Relaxed structures: P6/mmm LaZn5(0001) on Fm-3m Au(100)

5 cells of LaZn5(0001) on 15 of Au(100), with [1-100] along [01-2]; the film is strained by +2.0% and −1.9% in the plane and +0.1% along its normal. The learned potential PET-MAD placed the film on the substrate, for up to three pairs of terminations. DFT then relaxed up to 6 Å on each side of the interface, with the rest of the substrate held and the rest of the film rigid, and the same atoms of each slab alone.

The interface (90 Au, 15 La and 75 Zn atoms), relaxed in r2SCAN+rVV10:
180
Lattice="2.9074 8.722 0 -14.5368 0 0 0 0 36" pbc="T T F"
Au -13.08 1.448 6.557
Au -10.173 1.448 6.557
Au -7.266 1.448 6.557
Au -4.358 1.448 6.557
Au -1.451 1.448 6.557
Au -13.08 4.355 6.557
Au -10.173 4.355 6.557
Au -7.266 4.355 6.557
Au -4.358 4.355 6.557
Au -1.451 4.355 6.557
Au -10.173 7.262 6.557
Au -7.266 7.262 6.557
Au -4.358 7.262 6.557
Au -1.451 7.262 6.557
Au 1.456 7.262 6.557
Au -11.629 2.9 8.594
Au -8.721 2.9 8.594
Au -5.814 2.9 8.594
Au -2.906 2.9 8.594
Au 0.001 2.9 8.594
Au -11.629 5.807 8.594
Au -8.721 5.807 8.594
Au -5.814 5.807 8.594
Au -2.906 5.807 8.594
Au 0.001 5.807 8.594
Au -11.629 8.715 8.594
Au -8.721 8.715 8.594
Au -5.814 8.715 8.594
Au -2.906 8.715 8.594
Au 0.001 8.715 8.594
Au -13.076 1.457 10.661
Au -10.169 1.457 10.661
Au -7.262 1.457 10.661
Au -4.354 1.457 10.661
Au -1.447 1.457 10.661
Au -13.076 4.364 10.661
Au -10.169 4.364 10.661
Au -7.262 4.364 10.661
Au -4.354 4.364 10.661
Au -1.447 4.364 10.661
Au -10.169 7.271 10.661
Au -7.262 7.271 10.661
Au -4.354 7.271 10.661
Au -1.447 7.271 10.661
Au 1.46 7.271 10.661
Au -11.616 0.003 12.671
Au -8.688 0.036 12.711
Au -11.619 2.904 12.71
Au -2.895 2.894 12.695
Au 0.024 2.854 12.731
Au -8.674 2.955 12.699
Au -5.777 2.98 12.739
Au -11.65 5.777 12.693
Au -8.703 5.825 12.714
Au -2.903 5.838 12.7
Au -0.018 5.751 12.738
Au -5.818 5.879 12.732
Au -0.013 8.683 12.749
Au 2.896 8.698 12.707
Au -5.782 0.046 12.751
Au -10.119 1.521 14.693
Au -10.203 7.222 14.686
Au -12.962 1.306 14.814
Au -1.422 1.318 14.812
Au -4.22 1.586 14.794
Au -7.222 1.654 14.769
Au -1.529 4.162 14.775
Au -13.021 4.25 14.833
Au -10.152 4.373 14.803
Au -4.276 4.572 14.78
Au -1.562 7.139 14.801
Au 1.442 7.08 14.759
Au -7.35 7.428 14.818
Au -4.364 7.418 14.819
Au -7.29 4.481 14.855
Au -5.744 0.271 16.735
Au -5.511 3.162 16.737
Au -0.241 5.543 16.72
Au -0.022 8.451 16.733
Au -8.746 0.402 16.777
Au 0.122 2.633 16.757
Au -11.361 2.825 16.769
Au -8.958 5.95 16.768
Au -5.893 6.105 16.776
Au -11.576 8.337 16.772
Au -11.55 0.044 18.041
Au -2.264 1.999 18.134
Au -7.788 3.574 18.132
Au -12.477 5.274 18.136
Au -3.427 6.711 18.113
Zn -10.135 4.408 18.75
Zn -7.025 1.075 18.836
Zn -9.658 1.796 18.808
Zn -10.558 7.022 18.812
Zn -4.31 0.035 18.943
Zn -14.136 0.977 18.904
Zn -5.991 7.796 18.932
Zn 1.327 7.78 18.867
Zn -4.704 2.552 19.034
Zn -0.234 3.724 18.998
Zn -2.817 4.372 19.012
Zn -5.415 5.047 19.006
Zn -0.955 6.239 19.021
Zn -12.212 2.665 19.102
Zn -7.984 6.176 19.061
Zn -8.446 0.558 21.028
Zn -11.738 8.246 21.029
La -11.55 0.04 21.14
Zn -5.38 1.208 21.07
Zn -13.713 2.36 21.103
Zn -10.571 2.98 21.071
Zn -1.224 4.721 21.145
Zn -9.631 5.827 21.058
Zn -6.494 6.436 21.097
Zn -0.302 7.581 21.067
La -2.26 1.792 21.175
La -7.525 3.502 21.16
Zn -4.441 4.06 21.151
La -12.679 5.305 21.165
La -3.405 6.99 21.162
Zn -4.287 0.033 23.178
Zn -14.173 0.908 23.174
Zn -6.91 0.894 23.178
Zn -9.521 1.767 23.171
Zn -12.123 2.648 23.195
Zn -4.887 2.636 23.193
Zn -0.213 3.523 23.206
Zn -10.098 4.401 23.17
Zn -2.833 4.398 23.188
Zn -5.449 5.274 23.204
Zn -8.076 6.151 23.192
Zn -0.779 6.155 23.191
Zn -10.676 7.033 23.173
Zn -6.027 7.887 23.172
Zn 1.246 7.9 23.178
La -11.553 0.037 25.271
Zn -8.463 0.594 25.285
Zn -5.341 1.222 25.286
La -2.25 1.781 25.271
Zn -13.696 2.338 25.285
Zn -10.575 2.967 25.286
La -7.483 3.526 25.271
Zn -4.392 4.083 25.285
Zn -1.271 4.711 25.286
La -12.716 5.27 25.271
Zn -9.626 5.827 25.285
Zn -6.504 6.455 25.286
La -3.413 7.015 25.271
Zn -0.322 7.572 25.285
Zn -11.738 8.2 25.286
Zn -4.29 0.038 27.386
Zn -14.177 0.913 27.369
Zn -6.9 0.907 27.383
Zn -9.523 1.783 27.386
Zn -12.133 2.651 27.383
Zn -4.874 2.658 27.369
Zn -0.219 3.527 27.386
Zn -10.107 4.402 27.369
Zn -2.829 4.396 27.383
Zn -5.453 5.271 27.386
Zn -8.063 6.14 27.383
Zn -0.804 6.147 27.369
Zn -10.686 7.016 27.386
Zn -6.037 7.891 27.369
Zn 1.241 7.884 27.383
La -11.55 0.039 29.455
Zn -8.462 0.578 29.467
Zn -5.333 1.247 29.476
La -2.246 1.783 29.455
Zn -13.695 2.322 29.467
Zn -10.566 2.991 29.476
La -7.479 3.528 29.455
Zn -4.392 4.067 29.467
Zn -1.263 4.736 29.476
La -12.713 5.272 29.455
Zn -9.625 5.811 29.467
Zn -6.496 6.48 29.476
La -3.409 7.016 29.455
Zn -0.322 7.556 29.467
Zn -11.729 8.224 29.476

The strained slab of P6/mmm LaZn5(0001) alone (15 La and 75 Zn atoms), relaxed in r2SCAN+rVV10:
90
Lattice="2.9074 8.722 0 -14.5368 0 0 0 0 24" pbc="T T F"
Zn -14.159 0.909 6.727
Zn -9.506 1.78 6.75
Zn -4.855 2.653 6.727
Zn -0.203 3.525 6.749
Zn -10.088 4.398 6.727
Zn -5.436 5.269 6.75
Zn -0.785 6.142 6.727
Zn -6.019 7.887 6.727
Zn -4.273 0.036 6.75
Zn -6.89 0.908 6.762
Zn -12.124 2.654 6.763
Zn -2.819 4.396 6.762
Zn -8.053 6.142 6.762
Zn -10.669 7.014 6.75
Zn 1.25 7.886 6.762
La -11.542 0.036 8.719
La -2.238 1.779 8.718
La -7.47 3.524 8.718
La -12.705 5.268 8.719
La -3.401 7.013 8.718
Zn -8.46 0.555 8.917
Zn -5.319 1.26 8.915
Zn -13.694 2.3 8.916
Zn -10.552 3.004 8.915
Zn -4.389 4.044 8.916
Zn -1.249 4.749 8.916
Zn -9.623 5.788 8.916
Zn -6.482 6.494 8.915
Zn -0.32 7.533 8.917
Zn -11.716 8.237 8.915
Zn -4.273 0.036 10.959
Zn -14.158 0.907 10.997
Zn -6.89 0.908 10.958
Zn -9.506 1.78 10.959
Zn -12.123 2.652 10.957
Zn -4.855 2.652 10.997
Zn -0.203 3.524 10.959
Zn -10.089 4.396 10.997
Zn -2.819 4.397 10.958
Zn -5.436 5.269 10.959
Zn -8.053 6.141 10.958
Zn -0.784 6.14 10.997
Zn -10.669 7.013 10.959
Zn -6.018 7.885 10.997
Zn 1.251 7.886 10.958
La -11.541 0.036 13.051
Zn -8.45 0.593 13.065
Zn -5.329 1.221 13.066
La -2.237 1.78 13.051
Zn -13.684 2.337 13.065
Zn -10.562 2.965 13.066
La -7.471 3.525 13.051
Zn -4.38 4.082 13.065
Zn -1.259 4.71 13.066
La -12.704 5.269 13.051
Zn -9.613 5.826 13.065
Zn -6.492 6.454 13.066
La -3.4 7.013 13.051
Zn -0.31 7.57 13.065
Zn -11.725 8.199 13.066
Zn -14.165 0.912 15.148
Zn -4.862 2.657 15.148
Zn -10.095 4.401 15.148
Zn -0.791 6.146 15.148
Zn -6.024 7.89 15.148
Zn -4.277 0.037 15.165
Zn -6.887 0.906 15.163
Zn -9.51 1.781 15.165
Zn -12.121 2.65 15.163
Zn -0.207 3.526 15.165
Zn -2.817 4.394 15.163
Zn -5.44 5.27 15.165
Zn -8.05 6.139 15.163
Zn -10.673 7.015 15.165
Zn 1.253 7.883 15.163
La -11.537 0.038 17.235
Zn -8.45 0.577 17.246
La -2.234 1.782 17.235
Zn -13.683 2.321 17.246
La -7.467 3.526 17.235
Zn -4.379 4.066 17.246
La -12.7 5.271 17.235
Zn -9.613 5.81 17.246
La -3.397 7.015 17.235
Zn -0.309 7.554 17.246
Zn -5.32 1.246 17.256
Zn -10.554 2.99 17.256
Zn -1.25 4.734 17.256
Zn -6.483 6.479 17.256
Zn -11.717 8.223 17.256

The interface (90 Au, 15 La and 75 Zn atoms), relaxed in r2SCAN+rVV10:
180
Lattice="2.9074 8.722 0 -14.5368 0 0 0 0 38.4" pbc="T T F"
Au -13.08 1.448 7.658
Au -10.173 1.448 7.658
Au -7.266 1.448 7.658
Au -4.358 1.448 7.658
Au -1.451 1.448 7.658
Au -13.08 4.355 7.658
Au -10.173 4.355 7.658
Au -7.266 4.355 7.658
Au -4.358 4.355 7.658
Au -1.451 4.355 7.658
Au -10.173 7.262 7.658
Au -7.266 7.262 7.658
Au -4.358 7.262 7.658
Au -1.451 7.262 7.658
Au 1.456 7.262 7.658
Au -11.629 2.9 9.694
Au -8.721 2.9 9.694
Au -5.814 2.9 9.694
Au -2.906 2.9 9.694
Au 0.001 2.9 9.694
Au -11.629 5.807 9.694
Au -8.721 5.807 9.694
Au -5.814 5.807 9.694
Au -2.906 5.807 9.694
Au 0.001 5.807 9.694
Au -11.629 8.715 9.694
Au -8.721 8.715 9.694
Au -5.814 8.715 9.694
Au -2.906 8.715 9.694
Au 0.001 8.715 9.694
Au -13.076 1.457 11.762
Au -10.169 1.457 11.762
Au -7.262 1.457 11.762
Au -4.354 1.457 11.762
Au -1.447 1.457 11.762
Au -13.076 4.364 11.762
Au -10.169 4.364 11.762
Au -7.262 4.364 11.762
Au -4.354 4.364 11.762
Au -1.447 4.364 11.762
Au -10.169 7.271 11.762
Au -7.262 7.271 11.762
Au -4.354 7.271 11.762
Au -1.447 7.271 11.762
Au 1.46 7.271 11.762
Au -11.662 0.009 13.807
Au -2.902 0.009 13.807
Au -11.692 2.897 13.832
Au -8.722 2.919 13.794
Au -5.8 2.936 13.776
Au 0.001 2.938 13.831
Au -2.915 2.995 13.83
Au 0.032 5.732 13.819
Au -11.623 5.796 13.78
Au -8.699 5.811 13.796
Au -5.735 5.835 13.838
Au -2.902 5.79 13.821
Au -5.76 8.718 13.81
Au 2.891 8.707 13.849
Au -5.783 0.026 13.856
Au -1.475 1.606 15.737
Au -1.416 7.109 15.709
Au -10.188 1.448 15.773
Au -10.262 4.36 15.777
Au -7.15 4.366 15.781
Au 1.547 7.05 15.849
Au -7.231 7.283 15.777
Au -7.26 1.502 15.909
Au -4.44 1.705 15.86
Au -10.17 7.228 15.906
Au -13.176 1.382 15.961
Au -4.238 7.355 15.993
Au 1.356 4.215 16.117
Au -4.224 4.532 16.134
Au -1.432 4.365 16.562
Au -0.009 8.717 17.382
Au -8.835 2.987 17.832
Au -8.58 5.744 17.824
Au -8.68 8.574 17.944
Au -8.758 0.164 17.962
Au -11.653 2.607 18.008
Au -5.773 6.128 18.023
Au -5.763 0.546 18.18
Au -0.318 2.282 18.197
Au -6.036 3.341 18.211
Au -11.354 5.386 18.218
Au -2.485 6.471 18.206
Au -11.672 8.184 18.182
Au -3.213 2.761 18.272
Au 0.383 5.955 18.276
Zn -10.104 3.958 20.022
Zn -7.267 4.778 20.018
Zn -11.173 1.217 20.181
Zn -4.962 2.158 20.227
Zn 2.131 6.572 20.241
Zn -6.181 7.52 20.203
La -2.865 0.007 20.283
Zn 0.235 0.765 20.334
Zn -1.735 2.978 20.316
Zn -1.086 5.757 20.328
Zn -3.059 7.971 20.345
La -13.252 3.658 20.402
La -4.113 5.075 20.375
La -7.978 1.696 20.478
La -9.385 7.043 20.476
Zn -10.134 0.007 22.328
Zn -10.666 2.657 22.297
Zn -8.68 4.368 22.288
Zn -6.693 6.076 22.3
Zn -5.447 0.845 22.386
Zn -12.738 0.952 22.36
Zn -0.839 1.775 22.432
Zn -3.445 2.579 22.396
Zn -6.051 3.466 22.365
Zn -1.414 4.365 22.401
Zn -11.303 5.272 22.368
Zn 0.62 6.16 22.402
Zn -1.985 6.96 22.435
Zn -4.62 7.782 22.365
Zn 2.628 7.893 22.388
Zn -11.184 1.208 24.426
Zn -10.202 4.048 24.435
Zn -7.156 4.685 24.435
Zn -6.174 7.528 24.428
La -2.864 0.007 24.469
Zn -14.289 0.59 24.47
La -8.094 1.742 24.452
Zn -5.002 2.284 24.475
Zn -1.88 2.942 24.486
La -13.305 3.525 24.46
La -4.055 5.21 24.459
Zn -0.943 5.794 24.487
Zn -12.356 6.452 24.476
La -9.264 6.993 24.454
Zn -3.068 8.145 24.47
Zn -5.483 0.879 26.55
Zn -10.716 2.623 26.55
Zn -1.412 4.368 26.55
Zn -6.645 6.112 26.55
Zn -11.879 7.856 26.55
Zn -10.133 0.008 26.566
Zn -12.749 0.877 26.567
Zn -0.829 1.752 26.566
Zn -3.446 2.622 26.567
Zn -6.062 3.497 26.566
Zn -8.679 4.366 26.567
Zn -11.296 5.241 26.566
Zn 0.625 6.111 26.567
Zn -1.992 6.985 26.566
Zn -4.609 7.855 26.567
Zn -14.316 0.549 28.61
Zn -11.184 1.21 28.612
Zn -5.013 2.293 28.61
Zn -1.88 2.954 28.612
Zn -10.246 4.038 28.61
Zn -7.113 4.699 28.612
Zn -0.942 5.782 28.61
Zn -12.347 6.443 28.612
Zn -6.176 7.527 28.61
Zn -3.043 8.188 28.612
La -2.864 0.008 28.681
La -8.097 1.752 28.681
La -13.33 3.496 28.681
La -4.027 5.241 28.681
La -9.26 6.985 28.681
Zn -10.132 0.008 30.761
Zn -12.755 0.88 30.757
Zn -5.484 0.877 30.802
Zn -0.828 1.752 30.761
Zn -10.717 2.621 30.802
Zn -3.451 2.624 30.757
Zn -6.062 3.497 30.761
Zn -8.684 4.369 30.757
Zn -1.413 4.366 30.802
Zn -11.295 5.241 30.761
Zn -6.647 6.11 30.802
Zn 0.619 6.113 30.757
Zn -1.991 6.986 30.761
Zn -11.88 7.854 30.802
Zn -4.614 7.858 30.757

The strained slab of P6/mmm LaZn5(0001) alone (15 La and 75 Zn atoms), relaxed in r2SCAN+rVV10:
90
Lattice="2.9074 8.722 0 -14.5368 0 0 0 0 24" pbc="T T F"
Zn -14.313 0.537 6.717
Zn -11.176 1.219 6.716
Zn -5.009 2.282 6.717
Zn -1.872 2.963 6.716
Zn -10.242 4.026 6.717
Zn -7.106 4.708 6.716
Zn -0.939 5.77 6.717
Zn -12.339 6.452 6.716
Zn -6.172 7.515 6.717
Zn -3.035 8.196 6.716
La -2.86 0.006 6.762
La -8.093 1.75 6.762
La -13.326 3.494 6.762
La -4.022 5.239 6.762
La -9.256 6.983 6.762
Zn -10.128 0.005 8.83
Zn -12.744 0.877 8.83
Zn -5.476 0.878 8.845
Zn -0.825 1.75 8.83
Zn -10.71 2.622 8.845
Zn -3.441 2.622 8.83
Zn -6.058 3.494 8.83
Zn -8.674 4.366 8.83
Zn -1.406 4.366 8.845
Zn -11.291 5.238 8.83
Zn -6.639 6.111 8.845
Zn 0.63 6.111 8.83
Zn -1.988 6.983 8.83
Zn -11.873 7.855 8.845
Zn -4.603 7.855 8.83
La -2.86 0.004 10.902
Zn -14.3 0.57 10.92
Zn -11.189 1.185 10.92
La -8.093 1.749 10.902
Zn -4.997 2.314 10.92
Zn -1.885 2.929 10.92
La -13.326 3.493 10.902
Zn -10.23 4.058 10.92
Zn -7.119 4.673 10.92
La -4.023 5.238 10.902
Zn -0.927 5.803 10.92
Zn -12.352 6.418 10.92
La -9.256 6.982 10.902
Zn -6.16 7.547 10.92
Zn -3.048 8.162 10.92
Zn -10.128 0.005 13.019
Zn -12.744 0.875 13.019
Zn -5.478 0.876 13.002
Zn -0.824 1.749 13.019
Zn -10.711 2.62 13.002
Zn -3.441 2.619 13.019
Zn -6.057 3.494 13.019
Zn -8.674 4.364 13.019
Zn -1.407 4.365 13.002
Zn -11.291 5.238 13.019
Zn -6.64 6.109 13.002
Zn 0.63 6.108 13.019
Zn -1.987 6.983 13.019
Zn -11.874 7.854 13.002
Zn -4.604 7.853 13.019
La -2.858 0.005 15.134
Zn -14.311 0.546 15.062
Zn -11.179 1.207 15.064
La -8.092 1.749 15.134
Zn -5.008 2.291 15.062
Zn -1.875 2.952 15.064
La -13.325 3.494 15.134
Zn -10.241 4.035 15.062
Zn -7.108 4.696 15.064
La -4.022 5.238 15.134
Zn -0.937 5.779 15.062
Zn -12.341 6.441 15.064
La -9.255 6.983 15.134
Zn -6.171 7.524 15.062
Zn -3.038 8.185 15.064
Zn -10.127 0.005 17.213
Zn -12.75 0.877 17.209
Zn -0.823 1.75 17.213
Zn -3.446 2.622 17.209
Zn -6.057 3.494 17.213
Zn -8.68 4.366 17.209
Zn -11.29 5.239 17.213
Zn 0.624 6.111 17.209
Zn -1.986 6.983 17.213
Zn -4.609 7.855 17.209
Zn -5.479 0.874 17.255
Zn -10.712 2.619 17.255
Zn -1.408 4.363 17.255
Zn -6.642 6.107 17.255
Zn -11.875 7.852 17.255
